Relaxed crystal structures

La3SiN4F (Pnma), relaxed in r2SCAN:
{"group": "Pnma", "cell": {"a": 9.936, "b": 7.739, "c": 6.9}, "sites": [["La", "4c", 0.0335, 0.25, 0.0861], ["La", "8d", 0.1624, 0.0253, 0.5995], ["Si", "4c", 0.3935, 0.25, 0.809], ["N", "4c", 0.2232, 0.25, 0.8731], ["N", "4c", 0.4925, 0.25, 0.0199], ["N", "8d", 0.0777, 0.5568, 0.1906], ["F", "4c", 0.2736, 0.25, 0.3378]]}

La5Si3N9 (Cmce), relaxed in r2SCAN:
{"group": "Cmce", "cell": {"a": 10.677, "b": 11.435, "c": 16.032}, "sites": [["La", "8d", 0.2068, 0, 0], ["La", "8f", 0, 0.0038, 0.3863], ["La", "8f", 0, 0.0179, 0.8378], ["La", "16g", 0.2106, 0.2436, 0.6305], ["Si", "8e", 0.25, 0.0357, 0.25], ["Si", "8f", 0, 0.2223, 0.2737], ["Si", "8f", 0, 0.2381, 0.4824], ["N", "8f", 0, 0.1365, 0.0444], ["N", "8f", 0, 0.1626, 0.7056], ["N", "8f", 0, 0.2299, 0.8757], ["N", "16g", 0.1246, 0.1304, 0.2575], ["N", "16g", 0.1312, 0.1471, 0.4996], ["N", "16g", 0.2382, 0.0354, 0.8453]]}

LaSiTe3 (P21/c), relaxed in r2SCAN:
{"group": "P2_1/c", "cell": {"a": 7.457, "b": 8.494, "c": 12.59, "beta": 124.5}, "sites": [["La", "4e", 0.2109, 0.1233, 0.2506], ["Si", "4e", 0.1323, 0.5935, 0.0618], ["Te", "4e", 0.0877, 0.1835, 0.9375], ["Te", "4e", 0.2845, 0.6881, 0.9396], ["Te", "4e", 0.4111, 0.0259, 0.7746]]}
